Relaxed structures: Ir(111) on Li3PO4(010) (lithiophosphate structure)

The metal film is strained to fit the substrate, and the learned potential PET-MAD placed it. DFT then relaxed the substrate's upper half and the film's two nearest planes, with the rest of the film rigid.

The interface (56 Ir, 36 Li, 48 O and 12 P atoms), relaxed in r2SCAN+rVV10:
152
Lattice="4.8141 0 0 0 18.1683 0 0 0 28.6599" pbc="T T F"
O 1.936 1.28 5.5
O 1.937 4.775 5.501
O 1.936 7.336 5.5
O 1.937 10.831 5.501
O 1.936 13.392 5.5
O 1.937 16.887 5.501
Li 0.079 1.495 5.554
Li 0.078 4.559 5.559
Li 0.079 7.551 5.554
Li 0.078 10.615 5.559
Li 0.079 13.607 5.554
Li 0.078 16.672 5.559
P 2.44 0 6.186
O 3.994 0.001 6.161
P 2.44 6.056 6.186
O 3.994 6.057 6.161
P 2.44 12.112 6.186
O 3.994 12.113 6.161
Li 2.407 3.028 6.254
Li 2.407 9.084 6.254
Li 2.407 15.14 6.254
O 4.375 3.027 6.551
O 4.375 9.084 6.551
O 4.375 15.14 6.551
O 1.975 -0.001 7.674
O 1.975 6.055 7.674
O 1.975 12.112 7.674
Li 0.003 0 7.948
Li 0.003 6.056 7.948
Li 0.003 12.112 7.948
P 0.051 3.028 8.024
O 1.588 3.029 8.049
P 0.051 9.084 8.024
O 1.588 9.085 8.049
P 0.051 15.14 8.024
O 1.588 15.141 8.049
O 4.346 1.761 8.741
O 4.346 4.295 8.741
O 4.346 7.818 8.741
O 4.346 10.351 8.741
O 4.346 13.874 8.741
O 4.346 16.407 8.741
Li 2.415 1.497 8.813
Li 2.415 4.559 8.813
Li 2.415 7.553 8.813
Li 2.415 10.615 8.813
Li 2.415 13.609 8.813
Li 2.415 16.671 8.813
Li 0 1.536 10.612
Li 0.01 4.471 10.631
Li 0.012 7.524 10.589
Li 0.012 10.647 10.591
Li 0.01 13.701 10.635
Li 4.813 16.644 10.611
O 1.933 1.276 10.683
O 1.943 4.709 10.699
O 1.951 7.245 10.675
O 1.952 10.927 10.677
O 1.946 13.462 10.703
O 1.933 16.907 10.684
P 2.448 0.008 11.4
O 3.99 0.007 11.38
P 2.459 5.987 11.41
O 4.001 5.978 11.4
Li 2.43 9.085 11.385
P 2.46 12.184 11.415
O 4.003 12.192 11.408
Li 2.392 2.997 11.536
Li 2.393 15.182 11.533
O 4.4 9.085 11.584
O 4.341 2.985 11.879
O 4.342 15.192 11.872
O 1.946 0.011 12.86
O 1.957 5.98 12.875
O 1.957 12.19 12.88
Li 0.023 0.014 13.146
P 0.042 9.079 13.069
O 1.589 9.081 13.118
Li 0.011 6.038 13.21
Li 0.01 12.127 13.22
P 0.034 2.933 13.335
O 1.572 2.952 13.331
O 1.572 15.235 13.324
P 0.034 15.26 13.328
O 4.318 7.803 13.737
O 4.317 10.35 13.748
Li 2.447 7.569 13.877
Li 2.446 10.593 13.877
Li 2.422 1.415 14.048
O 4.328 1.637 14.016
Li 2.416 4.512 14.019
Li 2.416 13.674 14.011
O 4.33 16.561 13.997
Li 2.424 16.773 14.044
O 4.308 4.168 14.111
O 4.305 14.031 14.115
Ir 4.278 1.346 16.433
Ir 4.269 3.965 16.442
Ir 4.267 14.27 16.436
Ir 4.28 16.887 16.443
Ir 1.854 0.033 16.509
Ir 1.852 2.646 16.537
Ir 1.852 5.256 16.548
Ir 4.275 6.55 16.549
Ir 4.258 9.122 16.542
Ir 1.852 15.59 16.538
Ir 1.851 7.83 16.564
Ir 1.851 10.41 16.566
Ir 4.276 11.69 16.555
Ir 1.851 12.982 16.551
Ir 3.451 0.036 18.645
Ir 1.02 1.334 18.697
Ir 3.442 2.633 18.674
Ir 1.014 3.929 18.702
Ir 3.435 5.224 18.7
Ir 1.007 6.525 18.738
Ir 3.426 7.823 18.728
Ir 1.008 9.119 18.736
Ir 3.425 10.416 18.731
Ir 1.006 11.713 18.74
Ir 3.434 13.015 18.704
Ir 1.013 14.309 18.704
Ir 3.442 15.604 18.675
Ir 1.019 16.904 18.698
Ir 0.183 0.035 20.895
Ir 2.59 1.332 20.895
Ir 0.183 2.63 20.895
Ir 2.59 3.928 20.895
Ir 0.183 5.226 20.895
Ir 2.59 6.523 20.895
Ir 0.183 7.821 20.895
Ir 2.59 9.119 20.895
Ir 0.183 10.417 20.895
Ir 2.59 11.714 20.895
Ir 0.183 13.012 20.895
Ir 2.59 14.31 20.895
Ir 0.183 15.608 20.895
Ir 2.59 16.905 20.895
Ir 1.788 0.035 23.109
Ir 4.195 1.332 23.109
Ir 1.788 2.63 23.109
Ir 4.195 3.928 23.109
Ir 1.788 5.226 23.109
Ir 4.195 6.523 23.109
Ir 1.788 7.821 23.109
Ir 4.195 9.119 23.109
Ir 1.788 10.417 23.109
Ir 4.195 11.714 23.109
Ir 1.788 13.012 23.109
Ir 4.195 14.31 23.109
Ir 1.788 15.608 23.109
Ir 4.195 16.905 23.109

The substrate's slab alone (36 Li, 48 O and 12 P atoms), relaxed in r2SCAN+rVV10:
96
Lattice="4.8141 0 0 0 18.1683 0 0 0 28.6599" pbc="T T F"
O 1.936 1.28 5.5
O 1.937 4.775 5.501
O 1.936 7.336 5.5
O 1.937 10.831 5.501
O 1.936 13.392 5.5
O 1.937 16.887 5.501
Li 0.079 1.495 5.554
Li 0.078 4.559 5.559
Li 0.079 7.551 5.554
Li 0.078 10.615 5.559
Li 0.079 13.607 5.554
Li 0.078 16.672 5.559
P 2.44 0 6.186
O 3.994 0.001 6.161
P 2.44 6.056 6.186
O 3.994 6.057 6.161
P 2.44 12.112 6.186
O 3.994 12.113 6.161
Li 2.407 3.028 6.254
Li 2.407 9.084 6.254
Li 2.407 15.14 6.254
O 4.375 3.027 6.551
O 4.375 9.084 6.551
O 4.375 15.14 6.551
O 1.975 -0.001 7.674
O 1.975 6.055 7.674
O 1.975 12.112 7.674
Li 0.003 0 7.948
Li 0.003 6.056 7.948
Li 0.003 12.112 7.948
P 0.051 3.028 8.024
O 1.588 3.029 8.049
P 0.051 9.084 8.024
O 1.588 9.085 8.049
P 0.051 15.14 8.024
O 1.588 15.141 8.049
O 4.346 1.761 8.741
O 4.346 4.295 8.741
O 4.346 7.818 8.741
O 4.346 10.351 8.741
O 4.346 13.874 8.741
O 4.346 16.407 8.741
Li 2.415 1.497 8.813
Li 2.415 4.559 8.813
Li 2.415 7.553 8.813
Li 2.415 10.615 8.813
Li 2.415 13.609 8.813
Li 2.415 16.671 8.813
Li 0.008 1.531 10.603
Li 0.008 4.525 10.603
Li 0.008 7.587 10.603
Li 0.008 10.581 10.603
Li 0.008 13.643 10.603
Li 0.008 16.637 10.603
O 1.939 1.267 10.675
O 1.939 4.789 10.675
O 1.939 7.323 10.675
O 1.939 10.846 10.675
O 1.939 13.379 10.675
O 1.939 16.902 10.675
P 2.458 0 11.391
O 3.995 0.001 11.368
P 2.458 6.056 11.391
O 3.995 6.057 11.368
P 2.458 12.112 11.391
O 3.995 12.113 11.368
Li 2.405 3.027 11.467
Li 2.405 9.084 11.467
Li 2.405 15.14 11.467
O 4.383 3.028 11.741
O 4.383 9.084 11.741
O 4.383 15.14 11.741
O 1.969 0 12.865
O 1.969 6.056 12.865
O 1.969 12.112 12.865
Li 0.001 0 13.162
P 0.032 3.029 13.229
Li 0.001 6.056 13.162
P 0.032 9.085 13.229
Li 0.001 12.112 13.162
P 0.032 15.141 13.229
O 1.586 3.029 13.258
O 1.586 9.085 13.258
O 1.586 15.141 13.258
Li 2.484 1.532 13.862
O 4.341 1.748 13.915
O 4.34 4.309 13.914
Li 2.483 4.525 13.863
Li 2.484 7.588 13.862
O 4.341 7.805 13.915
O 4.34 10.365 13.914
Li 2.483 10.582 13.863
Li 2.484 13.644 13.862
O 4.341 13.861 13.915
O 4.34 16.421 13.914
Li 2.483 16.638 13.863

The strained film alone (56 Ir atoms), relaxed in r2SCAN+rVV10:
56
Lattice="4.8141 0 0 0 18.1683 0 0 0 28.6599" pbc="T T F"
Ir 2.496 0.075 16.214
Ir 0.089 1.373 16.214
Ir 2.496 2.671 16.214
Ir 0.089 3.969 16.214
Ir 2.496 5.266 16.214
Ir 0.089 6.564 16.214
Ir 2.496 7.862 16.214
Ir 0.089 9.16 16.214
Ir 2.496 10.457 16.214
Ir 0.089 11.755 16.214
Ir 2.496 13.053 16.214
Ir 0.089 14.351 16.214
Ir 2.496 15.648 16.214
Ir 0.089 16.946 16.214
Ir 4.063 0.077 18.403
Ir 1.656 1.375 18.403
Ir 4.063 2.673 18.403
Ir 1.656 3.97 18.403
Ir 4.063 5.268 18.403
Ir 1.656 6.566 18.403
Ir 4.063 7.864 18.403
Ir 1.656 9.161 18.403
Ir 4.063 10.459 18.403
Ir 1.656 11.757 18.403
Ir 4.063 13.055 18.403
Ir 1.656 14.352 18.403
Ir 4.063 15.65 18.403
Ir 1.656 16.948 18.403
Ir 0.821 0.079 20.586
Ir 3.228 1.376 20.586
Ir 0.821 2.674 20.586
Ir 3.228 3.972 20.586
Ir 0.821 5.27 20.586
Ir 3.228 6.567 20.586
Ir 0.821 7.865 20.586
Ir 3.228 9.163 20.586
Ir 0.821 10.461 20.586
Ir 3.228 11.758 20.586
Ir 0.821 13.056 20.586
Ir 3.228 14.354 20.586
Ir 0.821 15.652 20.586
Ir 3.228 16.949 20.586
Ir 2.426 0.079 22.8
Ir 0.019 1.376 22.8
Ir 2.426 2.674 22.8
Ir 0.019 3.972 22.8
Ir 2.426 5.27 22.8
Ir 0.019 6.567 22.8
Ir 2.426 7.865 22.8
Ir 0.019 9.163 22.8
Ir 2.426 10.461 22.8
Ir 0.019 11.758 22.8
Ir 2.426 13.056 22.8
Ir 0.019 14.354 22.8
Ir 2.426 15.652 22.8
Ir 0.019 16.949 22.8
